Relaxed point defects in Ti5Sn5Ir3Pt2Li3 (I-4m2)

Each is one defect in a periodic cell, named by the atoms that it adds and removes. Nearby atoms may have rearranged, and its site needn't be the most stable one. Unless it was free, the lattice is the bulk crystal's, which may come from another functional.

One Ir vacancy (Ir14Li15Pt10Sn25Ti25, charge -1), relaxed in r2SCAN+rVV10:
89
Lattice="8.7755 4.3877 0 4.3877 -8.7755 0 2.1939 2.1939 -15.6562" pbc="T T T"
Sn 4.391 -0.007 -15.654
Ir 6.581 -4.393 -14.092
Ir 10.973 -4.39 -14.081
Li 4.398 -2.209 -14.084
Li 8.765 -2.211 -14.087
Li 13.17 -2.182 -14.087
Ir 6.583 -0.007 -14.075
Ir 10.963 -0.002 -14.082
Li 4.378 2.198 -14.086
Li 8.774 2.19 -14.093
Ir 10.97 4.388 -14.078
Sn 6.583 -6.578 -12.46
Sn 6.579 -2.208 -12.459
Sn 10.967 -2.197 -12.485
Ti 4.388 -0.005 -12.469
Ti 8.771 -0.012 -12.477
Sn 6.578 2.192 -12.482
Sn 10.971 2.189 -12.483
Ti 8.778 4.393 -12.477
Ti 8.779 -4.392 -12.441
Ti 13.157 -0.005 -12.44
Pt 8.775 2.191 -10.961
Pt 4.37 -2.211 -10.939
Pt 8.788 -2.207 -10.943
Pt 13.147 -2.189 -10.945
Pt 4.402 2.202 -10.941
Ti 10.969 -2.197 -9.443
Sn 4.386 -0.004 -9.434
Sn 8.769 -0.001 -9.426
Ti 6.582 2.213 -9.427
Ti 10.967 2.166 -9.427
Sn 8.782 4.382 -9.427
Ti 6.58 -6.547 -9.349
Sn 4.529 -4.395 -9.304
Sn 8.634 -4.391 -9.304
Ti 6.582 -2.238 -9.349
Ir 10.967 -4.384 -7.835
Li 13.095 -2.263 -7.828
Li 4.327 -2.132 -7.834
Li 8.844 -2.135 -7.835
Ir 2.195 -0.009 -7.828
Ir 6.579 0.004 -7.83
Ir 10.971 -0.008 -7.835
Li 4.444 2.12 -7.825
Li 8.776 2.192 -7.83
Sn 6.583 -6.446 -6.354
Sn 6.579 -2.335 -6.356
Ti 4.43 -4.393 -6.312
Ti 8.733 -4.389 -6.312
Sn 10.968 -2.197 -6.225
Ti 4.387 -0.006 -6.226
Ti 8.754 -0.002 -6.236
Sn 6.58 2.201 -6.231
Sn 10.97 2.18 -6.231
Ti 8.796 4.381 -6.235
Pt 4.398 -6.603 -4.723
Pt 4.399 -2.185 -4.719
Pt 8.761 -2.183 -4.722
Pt 4.376 2.174 -4.721
Pt 8.774 2.189 -4.707
Ti 6.582 -6.592 -3.221
Sn 4.394 -4.396 -3.199
Sn 8.767 -4.391 -3.201
Ti 2.202 -2.203 -3.186
Ti 6.58 -2.195 -3.221
Ti 10.967 -2.198 -3.189
Sn 4.389 -0.005 -3.177
Sn 8.77 -0.006 -3.176
Ti 6.572 2.194 -3.184
Sn 8.778 4.384 -3.177
Li 4.396 -6.579 -1.574
Ir 6.582 -4.392 -1.578
Ir 10.965 -4.387 -1.592
Li 4.398 -2.208 -1.571
Li 8.766 -2.207 -1.573
Ir 2.197 -0.01 -1.585
Ir 6.578 0.004 -1.582
Ir 10.97 -0.004 -1.59
Li 4.374 2.198 -1.571
Li 8.778 2.192 -1.566
Ti 4.387 -8.773 -0.002
Sn 6.582 -6.588 -0.002
Ti 4.391 -4.397 -0.004
Ti 8.769 -4.391 -0.004
Sn 6.579 -2.198 -0.005
Sn 10.966 -2.197 -0.001
Ti 4.386 -0.004 -0.003
Ti 8.777 -0.005 -0.003
Sn 6.581 2.197 -0.002

One Ir vacancy (Ir14Li15Pt10Sn25Ti25, charge -3), relaxed in r2SCAN+rVV10:
89
Lattice="8.7755 4.3877 0 4.3877 -8.7755 0 2.1939 2.1939 -15.6562" pbc="T T T"
Ti 6.577 2.209 -15.653
Ti 10.973 2.179 -15.654
Ti 6.583 -6.483 -15.56
Ti 6.579 -2.294 -15.561
Sn 8.627 -4.387 -15.536
Sn 13.31 0 -15.536
Ir 10.985 -4.383 -14.121
Li 13.085 -2.252 -14.096
Li 4.316 -2.127 -14.083
Li 8.856 -2.135 -14.099
Ir 6.582 0.024 -14.064
Ir 10.951 -0.003 -14.122
Li 4.458 2.126 -14.085
Li 8.775 2.194 -14.098
Ir 10.967 4.369 -14.065
Sn 6.586 -6.433 -12.604
Ti 8.647 -4.384 -12.572
Sn 6.579 -2.343 -12.608
Ti 13.291 -0.002 -12.571
Sn 10.969 -2.193 -12.471
Ti 4.387 0 -12.465
Ti 8.739 -0.005 -12.486
Sn 6.579 2.236 -12.474
Sn 10.967 2.154 -12.476
Ti 8.808 4.394 -12.488
Pt 4.392 -2.168 -10.952
Pt 8.761 -2.165 -10.952
Pt 13.179 -2.221 -10.954
Pt 4.38 2.17 -10.95
Pt 8.773 2.196 -10.941
Ti 6.581 -6.585 -9.48
Sn 4.399 -4.389 -9.451
Sn 8.764 -4.384 -9.451
Ti 6.58 -2.188 -9.484
Ti 10.968 -2.192 -9.443
Sn 4.387 0.001 -9.415
Sn 8.777 0.004 -9.419
Ti 6.573 2.194 -9.433
Ti 10.978 2.194 -9.434
Sn 8.774 4.388 -9.42
Li 8.76 -2.205 -7.85
Ir 6.581 -4.392 -7.809
Ir 10.961 -4.385 -7.834
Li 4.407 -2.21 -7.844
Li 13.175 -2.179 -7.847
Ir 2.192 -0.007 -7.824
Ir 6.582 0.006 -7.823
Ir 10.979 0.001 -7.831
Li 4.366 2.21 -7.844
Li 8.777 2.197 -7.834
Sn 6.58 -6.589 -6.23
Ti 4.399 -4.392 -6.229
Ti 8.763 -4.386 -6.234
Sn 6.579 -2.191 -6.237
Sn 10.968 -2.193 -6.234
Ti 4.388 0 -6.234
Ti 8.776 -0.002 -6.234
Sn 6.579 2.2 -6.233
Sn 10.974 2.189 -6.229
Ti 8.772 4.393 -6.232
Pt 4.386 -6.584 -4.703
Pt 4.391 -2.192 -4.701
Pt 8.77 -2.192 -4.708
Pt 4.39 2.193 -4.706
Pt 8.774 2.192 -4.706
Ti 6.587 -6.584 -3.16
Sn 4.385 -4.385 -3.157
Sn 8.776 -4.387 -3.168
Ti 2.194 -2.195 -3.158
Ti 6.588 -2.203 -3.156
Ti 10.962 -2.192 -3.16
Sn 4.389 0.001 -3.164
Sn 8.772 0 -3.166
Ti 6.574 2.203 -3.156
Sn 8.778 4.381 -3.159
Li 4.387 -6.586 -1.614
Ir 6.595 -4.405 -1.59
Ir 10.957 -4.368 -1.59
Ir 2.209 0.013 -1.585
Ir 6.581 0.001 -1.589
Ir 10.951 -0.011 -1.586
Li 4.38 -2.221 -1.52
Li 8.853 -2.198 -1.493
Li 4.31 2.199 -1.492
Li 8.781 2.22 -1.519
Ti 8.775 -4.386 -0.015
Sn 2.194 -2.194 -0.001
Sn 6.566 -2.198 -0.012
Sn 6.594 2.2 -0.012

One Ir vacancy (Ir14Li15Pt10Sn25Ti25, charge -2, atomic moments summing to 0.8 μB), relaxed in r2SCAN+rVV10:
89
Lattice="8.7755 4.3877 0 4.3877 -8.7755 0 2.1939 2.1939 -15.6562" pbc="T T T"
Sn 4.391 -0.007 -15.652
Ir 6.58 -4.394 -14.099
Ir 10.972 -4.392 -14.084
Li 4.4 -2.21 -14.082
Li 8.762 -2.213 -14.085
Li 13.172 -2.18 -14.085
Ir 6.583 -0.009 -14.077
Ir 10.964 -0.001 -14.086
Li 4.376 2.199 -14.082
Li 8.775 2.19 -14.092
Ir 10.97 4.391 -14.081
Sn 6.583 -6.577 -12.456
Sn 6.578 -2.209 -12.456
Sn 10.968 -2.197 -12.489
Ti 4.388 -0.005 -12.465
Ti 8.773 -0.012 -12.475
Sn 6.58 2.191 -12.483
Sn 10.97 2.191 -12.484
Ti 8.775 4.393 -12.475
Ti 8.777 -4.392 -12.436
Ti 13.159 -0.004 -12.436
Pt 8.792 -2.207 -10.953
Pt 13.144 -2.188 -10.954
Pt 8.775 2.191 -10.966
Pt 4.366 -2.212 -10.947
Pt 4.408 2.204 -10.948
Ti 10.969 -2.198 -9.443
Sn 4.388 -0.004 -9.434
Sn 8.753 -0.004 -9.432
Ti 6.579 2.221 -9.422
Ti 10.97 2.159 -9.423
Sn 8.798 4.385 -9.432
Ti 6.582 -6.512 -9.336
Sn 4.527 -4.397 -9.304
Sn 8.636 -4.389 -9.304
Ti 6.58 -2.273 -9.337
Ir 10.983 -4.385 -7.85
Li 13.09 -2.265 -7.829
Li 4.322 -2.128 -7.831
Li 8.849 -2.132 -7.835
Ir 2.196 -0.02 -7.816
Ir 6.579 0.016 -7.815
Ir 10.956 -0.007 -7.85
Li 4.45 2.117 -7.824
Li 8.775 2.191 -7.83
Sn 6.584 -6.45 -6.355
Sn 6.578 -2.333 -6.357
Ti 4.467 -4.393 -6.326
Ti 8.695 -4.39 -6.326
Sn 10.968 -2.197 -6.222
Ti 4.388 -0.006 -6.224
Ti 8.746 -0.004 -6.238
Sn 6.58 2.217 -6.227
Sn 10.971 2.164 -6.226
Ti 8.803 4.383 -6.237
Pt 4.402 -6.607 -4.717
Pt 4.399 -2.182 -4.712
Pt 8.757 -2.177 -4.716
Pt 4.376 2.171 -4.713
Pt 8.775 2.189 -4.698
Ti 6.582 -6.59 -3.225
Sn 4.395 -4.396 -3.203
Sn 8.766 -4.389 -3.205
Ti 2.202 -2.201 -3.186
Ti 6.58 -2.197 -3.225
Ti 10.967 -2.198 -3.193
Sn 4.388 -0.005 -3.174
Sn 8.772 -0.005 -3.175
Ti 6.572 2.193 -3.185
Sn 8.776 4.384 -3.176
Li 4.397 -6.577 -1.576
Ir 6.582 -4.393 -1.573
Ir 10.962 -4.387 -1.59
Li 4.399 -2.211 -1.574
Li 8.764 -2.209 -1.576
Ir 2.196 -0.011 -1.582
Ir 6.579 0.003 -1.579
Ir 10.972 -0.004 -1.588
Li 4.373 2.2 -1.573
Li 8.778 2.192 -1.567
Ti 4.387 -8.773 -0.002
Sn 6.582 -6.589 -0.002
Ti 4.392 -4.398 -0.004
Ti 8.768 -4.391 -0.004
Sn 6.578 -2.199 -0.005
Sn 10.966 -2.197 -0.003
Ti 4.385 -0.005 -0.003
Ti 8.778 -0.004 -0.003
Sn 6.581 2.198 -0.001

One Pt vacancy (Ir15Li15Pt9Sn25Ti25, charge -2, atomic moments summing to 1.7 μB), relaxed in r2SCAN+rVV10:
89
Lattice="8.7755 4.3877 0 4.3877 -8.7755 0 2.1939 2.1939 -15.6562" pbc="T T T"
Sn 8.775 -4.39 -15.645
Ti 6.573 -2.191 -15.644
Ti 10.974 -2.197 -15.644
Ti 15.348 -2.188 -15.634
Sn 4.381 0.004 -15.641
Sn 8.773 0.003 -15.644
Sn 13.162 0 -15.649
Ti 6.58 2.194 -15.635
Ti 10.975 2.189 -15.634
Sn 8.779 4.384 -15.64
Ir 6.567 -4.376 -14.092
Ir 10.982 -4.382 -14.086
Li 8.774 -2.194 -14.15
Ir 6.564 -0.002 -14.087
Ir 10.981 -0.01 -14.092
Ir 10.968 4.389 -14.073
Li 4.448 -2.192 -14.029
Li 13.1 -2.196 -14.029
Li 4.387 2.233 -14.043
Li 8.772 2.154 -14.043
Sn 6.582 -6.569 -12.475
Ti 4.404 0.002 -12.469
Ti 13.161 0 -12.481
Sn 6.579 2.195 -12.465
Sn 10.964 2.182 -12.475
Ti 8.753 4.386 -12.468
Ti 8.77 -4.271 -12.395
Sn 6.719 -2.196 -12.396
Sn 10.828 -2.191 -12.395
Ti 8.773 -0.117 -12.395
Pt 4.399 -2.187 -10.977
Pt 13.148 -2.2 -10.977
Pt 4.381 2.206 -10.931
Pt 8.778 2.183 -10.93
Sn 8.773 -4.248 -9.51
Ti 6.694 -2.194 -9.511
Ti 10.854 -2.197 -9.51
Sn 8.775 -0.141 -9.51
Ti 6.578 -6.565 -9.436
Sn 4.385 -4.388 -9.44
Sn 4.4 -0.003 -9.425
Ti 6.579 2.194 -9.427
Ti 10.97 2.176 -9.436
Sn 8.761 4.391 -9.424
Li 4.427 -2.197 -7.876
Li 13.121 -2.19 -7.876
Li 8.775 2.125 -7.894
Li 4.384 2.262 -7.893
Ir 6.583 -4.401 -7.829
Ir 10.954 -4.399 -7.819
Li 8.773 -2.194 -7.77
Ir 2.193 0.001 -7.839
Ir 6.594 0.014 -7.82
Ir 10.963 0.015 -7.826
Ti 4.385 -4.387 -6.253
Ti 4.394 0.007 -6.256
Ti 8.766 4.381 -6.256
Sn 6.576 -6.587 -6.245
Ti 8.768 -4.394 -6.244
Sn 6.577 -2.195 -6.242
Sn 10.97 -2.192 -6.242
Ti 8.777 0.006 -6.245
Sn 6.579 2.194 -6.238
Sn 10.971 2.201 -6.245
Pt 4.386 -6.582 -4.709
Pt 4.384 -2.191 -4.708
Pt 8.774 -2.194 -4.705
Pt 4.384 2.192 -4.705
Pt 8.774 2.197 -4.707
Ti 6.579 -6.581 -3.177
Sn 4.384 -4.387 -3.177
Sn 8.774 -4.389 -3.173
Ti 2.192 -2.192 -3.176
Ti 6.58 -2.196 -3.176
Ti 10.966 -2.194 -3.175
Sn 4.387 -0.001 -3.173
Sn 8.773 0.001 -3.174
Ti 6.581 2.193 -3.173
Sn 8.775 4.39 -3.175
Ir 6.578 -4.386 -1.585
Ir 10.97 -4.389 -1.58
Ir 2.191 0 -1.58
Ir 6.581 0.002 -1.579
Ir 10.966 0.003 -1.581
Li 4.388 -6.579 -1.55
Li 4.384 -2.194 -1.548
Li 8.772 -2.195 -1.549
Li 4.388 2.191 -1.548
Li 8.774 2.195 -1.546

One Pt vacancy (Ir15Li15Pt9Sn25Ti25, charge -4), relaxed in r2SCAN+rVV10:
89
Lattice="8.7755 4.3877 0 4.3877 -8.7755 0 2.1939 2.1939 -15.6562" pbc="T T T"
Ti 6.574 -6.575 -15.631
Sn 8.776 -4.39 -15.638
Ti 6.571 -2.191 -15.64
Ti 10.975 -2.197 -15.639
Sn 4.374 0.006 -15.644
Sn 8.771 0.002 -15.638
Ti 6.58 2.193 -15.631
Ti 10.974 2.188 -15.63
Sn 8.785 4.381 -15.643
Ir 6.553 -4.382 -14.115
Ir 10.997 -4.385 -14.104
Li 8.776 -2.195 -14.149
Ir 6.549 -0.002 -14.104
Ir 10.994 -0.006 -14.114
Ir 10.967 4.388 -14.078
Li 4.45 -2.196 -14.021
Li 13.101 -2.193 -14.024
Li 8.768 2.135 -14.025
Li 4.392 2.249 -14.025
Sn 6.588 -6.567 -12.477
Ti 4.418 -0.002 -12.468
Ti 13.162 0 -12.482
Sn 6.58 2.194 -12.464
Sn 10.959 2.179 -12.477
Ti 8.739 4.39 -12.468
Sn 6.735 -2.2 -12.4
Sn 10.813 -2.187 -12.399
Ti 8.771 -4.227 -12.348
Ti 8.774 -0.161 -12.348
Pt 4.395 -2.185 -10.989
Pt 13.153 -2.203 -10.988
Pt 4.379 2.2 -10.923
Pt 8.78 2.186 -10.923
Ti 6.737 -2.199 -9.564
Ti 10.81 -2.192 -9.562
Sn 8.78 -4.235 -9.507
Sn 8.768 -0.155 -9.509
Ti 6.582 -6.554 -9.439
Sn 4.385 -4.388 -9.443
Sn 4.402 -0.009 -9.424
Ti 6.58 2.195 -9.428
Ti 10.966 2.166 -9.439
Sn 8.761 4.396 -9.423
Li 4.447 -2.198 -7.893
Li 13.102 -2.188 -7.895
Li 8.773 2.123 -7.902
Li 4.387 2.262 -7.9
Ir 6.583 -4.416 -7.811
Ir 10.961 -4.414 -7.797
Li 8.774 -2.197 -7.771
Ir 2.195 0.001 -7.829
Ir 6.59 0.028 -7.799
Ir 10.963 0.03 -7.809
Ti 4.385 -4.387 -6.258
Ti 4.396 0.006 -6.259
Ti 8.764 4.383 -6.261
Sn 6.574 -6.593 -6.242
Ti 8.767 -4.397 -6.247
Sn 6.575 -2.196 -6.247
Sn 10.971 -2.191 -6.247
Ti 8.777 0.008 -6.25
Sn 6.579 2.194 -6.226
Sn 10.972 2.206 -6.242
Pt 4.385 -6.579 -4.703
Pt 4.383 -2.188 -4.702
Pt 8.774 -2.194 -4.702
Pt 4.382 2.19 -4.696
Pt 8.776 2.202 -4.697
Ti 6.579 -6.578 -3.175
Sn 4.383 -4.385 -3.177
Sn 8.775 -4.388 -3.173
Ti 2.193 -2.189 -3.174
Ti 6.58 -2.198 -3.177
Ti 10.964 -2.192 -3.177
Sn 4.388 -0.001 -3.169
Sn 8.772 0.002 -3.178
Ti 6.58 2.193 -3.17
Sn 8.775 4.394 -3.174
Ir 6.577 -4.386 -1.592
Ir 10.971 -4.393 -1.587
Ir 2.19 0.002 -1.583
Ir 6.584 -0.002 -1.582
Ir 10.963 0.006 -1.59
Li 4.393 -6.575 -1.546
Li 4.387 -2.196 -1.541
Li 8.764 -2.197 -1.546
Li 4.385 2.193 -1.541
Li 8.775 2.195 -1.548
Sn 10.967 -2.193 -0.006

One Pt vacancy (Ir15Li15Pt9Sn25Ti25, charge -3, atomic moments summing to 0.8 μB), relaxed in r2SCAN+rVV10:
89
Lattice="8.7755 4.3877 0 4.3877 -8.7755 0 2.1939 2.1939 -15.6562" pbc="T T T"
Sn 13.161 0.001 -15.654
Ti 6.573 -6.576 -15.631
Sn 8.776 -4.39 -15.641
Ti 6.572 -2.191 -15.644
Ti 10.975 -2.197 -15.644
Sn 4.378 0.006 -15.641
Sn 8.772 0.003 -15.64
Ti 6.58 2.194 -15.633
Ti 10.975 2.189 -15.63
Sn 8.782 4.382 -15.64
Ir 6.562 -4.376 -14.102
Ir 10.986 -4.382 -14.094
Li 8.774 -2.194 -14.15
Ir 6.56 -0.003 -14.094
Ir 10.985 -0.01 -14.102
Ir 10.968 4.389 -14.075
Li 4.45 -2.195 -14.022
Li 13.099 -2.192 -14.023
Li 8.769 2.145 -14.028
Li 4.39 2.242 -14.029
Sn 6.587 -6.567 -12.476
Ti 4.412 -0.002 -12.468
Ti 13.161 0 -12.478
Sn 6.579 2.195 -12.463
Sn 10.96 2.18 -12.476
Ti 8.746 4.39 -12.468
Ti 8.772 -4.241 -12.38
Sn 6.727 -2.197 -12.398
Sn 10.82 -2.189 -12.398
Ti 8.773 -0.147 -12.378
Pt 4.391 -2.185 -10.982
Pt 13.156 -2.204 -10.982
Pt 4.381 2.198 -10.926
Pt 8.778 2.189 -10.926
Sn 8.775 -4.24 -9.511
Ti 6.722 -2.195 -9.53
Ti 10.825 -2.194 -9.529
Sn 8.773 -0.15 -9.511
Ti 6.582 -6.559 -9.436
Sn 4.385 -4.388 -9.444
Sn 4.4 -0.008 -9.424
Ti 6.579 2.193 -9.429
Ti 10.965 2.171 -9.435
Sn 8.762 4.395 -9.423
Li 4.438 -2.199 -7.889
Li 13.11 -2.188 -7.89
Li 8.772 2.122 -7.901
Li 4.387 2.263 -7.9
Ir 6.586 -4.404 -7.821
Ir 10.955 -4.404 -7.813
Li 8.773 -2.195 -7.772
Ir 2.194 0.001 -7.832
Ir 6.594 0.018 -7.812
Ir 10.961 0.019 -7.819
Ti 4.384 -4.387 -6.258
Ti 4.394 0.006 -6.259
Ti 8.765 4.381 -6.26
Sn 6.575 -6.588 -6.245
Ti 8.77 -4.396 -6.245
Sn 6.577 -2.195 -6.246
Sn 10.97 -2.192 -6.246
Ti 8.777 0.007 -6.245
Sn 6.579 2.194 -6.234
Sn 10.971 2.202 -6.245
Pt 4.385 -6.581 -4.707
Pt 4.386 -2.19 -4.707
Pt 8.773 -2.194 -4.705
Pt 4.382 2.19 -4.701
Pt 8.775 2.199 -4.702
Ti 6.579 -6.58 -3.175
Sn 4.384 -4.386 -3.178
Sn 8.774 -4.388 -3.173
Ti 2.193 -2.191 -3.176
Ti 6.58 -2.197 -3.175
Ti 10.966 -2.193 -3.176
Sn 4.387 -0.002 -3.172
Sn 8.772 0.001 -3.175
Ti 6.58 2.193 -3.172
Sn 8.775 4.392 -3.175
Ir 6.577 -4.386 -1.587
Ir 10.971 -4.391 -1.583
Ir 2.191 0.001 -1.581
Ir 6.582 -0.001 -1.58
Ir 10.965 0.004 -1.585
Li 4.392 -6.578 -1.547
Li 4.385 -2.195 -1.543
Li 8.767 -2.195 -1.546
Li 4.387 2.192 -1.544
Li 8.775 2.195 -1.547

One interstitial Ti atom (Ir15Li15Pt10Sn25Ti26, charge +2), relaxed in r2SCAN+rVV10:
91
Lattice="8.7755 4.3877 0 4.3877 -8.7755 0 2.1939 2.1939 -15.6562" pbc="T T T"
Sn 8.782 -4.388 -15.643
Sn 8.763 4.389 -15.642
Ir 6.557 -4.392 -14.087
Li 4.384 -2.194 -14.116
Li 8.751 -2.181 -14.123
Li 13.183 -2.175 -14.122
Ir 6.584 -0.038 -14.111
Ir 10.961 0.038 -14.11
Li 4.36 2.177 -14.122
Li 8.794 2.182 -14.122
Ir 10.992 4.392 -14.089
Ir 10.965 -4.388 -13.99
Sn 6.579 -6.582 -12.475
Ti 8.671 -4.385 -12.502
Sn 6.574 -2.189 -12.48
Sn 10.971 -2.073 -12.529
Ti 4.367 -0.014 -12.489
Ti 8.771 0 -12.494
Ti 13.177 0.013 -12.487
Sn 6.573 2.074 -12.529
Sn 10.968 2.19 -12.479
Ti 8.872 4.386 -12.5
Ti 10.97 -4.384 -10.954
Pt 4.384 -2.194 -10.955
Pt 8.785 -2.203 -10.958
Pt 13.152 -2.207 -10.951
Pt 4.394 2.209 -10.952
Pt 8.758 2.202 -10.956
Ti 6.579 -6.579 -9.409
Sn 4.388 -4.384 -9.426
Sn 8.658 -4.382 -9.377
Ti 6.567 -2.181 -9.422
Ti 10.965 -2.092 -9.409
Sn 4.381 -0.004 -9.429
Sn 8.773 -0.002 -9.429
Ti 6.58 2.091 -9.406
Ti 10.977 2.177 -9.423
Sn 8.889 4.383 -9.377
Ir 10.967 -4.389 -7.925
Ir 6.542 -4.393 -7.805
Li 4.384 -2.194 -7.812
Li 8.753 -2.174 -7.802
Li 13.171 -2.171 -7.801
Ir 2.229 0.005 -7.806
Ir 6.582 -0.027 -7.83
Ir 10.961 0.028 -7.826
Li 4.375 2.168 -7.804
Li 8.793 2.173 -7.803
Sn 6.579 -6.582 -6.21
Ti 4.374 -4.385 -6.216
Ti 8.779 -4.39 -6.225
Sn 6.576 -2.2 -6.214
Sn 10.965 -2.205 -6.25
Ti 4.394 -0.005 -6.218
Ti 8.772 0 -6.217
Sn 6.579 2.203 -6.249
Sn 10.969 2.201 -6.213
Ti 8.765 4.387 -6.223
Pt 4.378 -6.592 -4.711
Pt 4.386 -2.195 -4.694
Pt 8.778 -2.2 -4.713
Pt 4.392 2.2 -4.711
Pt 8.764 2.2 -4.712
Ti 6.58 -6.584 -3.174
Sn 4.392 -4.396 -3.175
Sn 8.775 -4.388 -3.176
Ti 2.187 -2.197 -3.178
Ti 6.581 -2.195 -3.177
Ti 10.968 -2.196 -3.184
Sn 4.384 0.004 -3.177
Sn 8.765 0.001 -3.18
Ti 6.577 2.195 -3.18
Sn 8.772 4.386 -3.17
Li 4.392 -6.586 -1.567
Ir 6.589 -4.396 -1.577
Ir 10.961 -4.395 -1.574
Li 4.385 -2.196 -1.578
Li 8.776 -2.193 -1.574
Ir 2.196 0.009 -1.575
Ir 6.57 0.01 -1.578
Ir 10.965 0 -1.597
Li 4.388 2.194 -1.572
Li 8.763 2.193 -1.567
Ti 4.381 -4.395 -0.02
Ti 8.773 -4.393 -0.01
Sn 2.196 -2.198 -0.022
Sn 6.579 -2.193 -0.024
Sn 10.963 -2.19 -0.021
Ti 4.385 0.004 -0.011
Ti 8.776 0.007 -0.019
Ti 8.773 4.387 -0.016

One interstitial Ti atom (Ir15Li15Pt10Sn25Ti26, charge -2), relaxed in r2SCAN+rVV10:
91
Lattice="8.7755 4.3877 0 4.3877 -8.7755 0 2.1939 2.1939 -15.6562" pbc="T T T"
Sn 8.769 -4.388 -15.648
Sn 8.779 4.389 -15.648
Ir 6.513 -4.391 -14.146
Ir 10.968 -4.384 -14.082
Li 4.383 -2.193 -14.11
Li 8.751 -2.178 -14.107
Li 13.179 -2.171 -14.117
Ir 6.584 -0.03 -14.112
Ir 10.962 0.033 -14.111
Li 4.367 2.174 -14.119
Li 8.794 2.18 -14.108
Ir 11.034 4.39 -14.143
Sn 6.582 -6.581 -12.502
Ti 8.746 -4.389 -12.512
Sn 6.578 -2.214 -12.489
Sn 10.968 -2.112 -12.519
Ti 4.377 -0.007 -12.489
Ti 8.77 0.001 -12.472
Ti 13.169 0.007 -12.49
Sn 6.576 2.115 -12.519
Sn 10.965 2.213 -12.486
Ti 8.802 4.39 -12.513
Ti 10.966 -4.389 -10.953
Pt 4.384 -2.194 -10.953
Pt 8.766 -2.187 -10.955
Pt 13.173 -2.181 -10.961
Pt 4.375 2.181 -10.953
Pt 8.777 2.187 -10.951
Ti 6.579 -6.582 -9.426
Sn 4.366 -4.386 -9.418
Sn 8.696 -4.39 -9.387
Ti 6.566 -2.192 -9.42
Ti 10.964 -2.164 -9.406
Sn 4.404 -0.005 -9.416
Sn 8.774 -0.001 -9.41
Ti 6.581 2.163 -9.403
Ti 10.977 2.191 -9.42
Sn 8.848 4.392 -9.388
Ir 6.551 -4.401 -7.807
Ir 10.966 -4.388 -7.828
Li 4.384 -2.196 -7.815
Li 8.746 -2.182 -7.814
Li 13.176 -2.173 -7.815
Ir 6.583 -0.083 -7.775
Ir 2.218 0.012 -7.81
Ir 10.965 0.079 -7.774
Li 4.369 2.172 -7.817
Li 8.8 2.18 -7.815
Sn 6.578 -6.583 -6.21
Ti 4.363 -4.384 -6.225
Ti 8.785 -4.395 -6.233
Sn 6.577 -2.233 -6.199
Sn 10.962 -2.184 -6.247
Ti 4.403 -0.006 -6.227
Ti 8.774 -0.001 -6.231
Sn 6.582 2.181 -6.247
Sn 10.968 2.232 -6.198
Ti 8.758 4.392 -6.233
Pt 4.375 -6.586 -4.702
Pt 4.387 -2.194 -4.681
Pt 8.78 -2.204 -4.696
Pt 4.393 2.196 -4.703
Pt 8.761 2.206 -4.697
Ti 6.58 -6.584 -3.174
Sn 4.39 -4.395 -3.175
Sn 8.772 -4.393 -3.175
Ti 2.188 -2.191 -3.175
Ti 6.582 -2.198 -3.172
Ti 10.965 -2.198 -3.183
Sn 4.389 0.006 -3.176
Sn 8.764 0.002 -3.184
Ti 6.577 2.195 -3.177
Sn 8.771 4.39 -3.172
Li 4.385 -6.587 -1.556
Ir 6.584 -4.392 -1.587
Ir 10.959 -4.397 -1.592
Li 4.398 -2.195 -1.573
Li 8.763 -2.192 -1.57
Ir 2.198 0.013 -1.595
Ir 6.574 0.005 -1.586
Ir 10.963 0.002 -1.609
Li 4.388 2.192 -1.551
Li 8.771 2.194 -1.56
Ti 4.38 -4.399 -0.013
Ti 8.769 -4.395 -0.002
Sn 2.217 -2.195 -0.037
Sn 6.579 -2.193 -0.015
Sn 10.941 -2.191 -0.037
Ti 4.389 0.005 -0.003
Ti 8.777 0.01 -0.013
Ti 8.772 4.386 -0.013
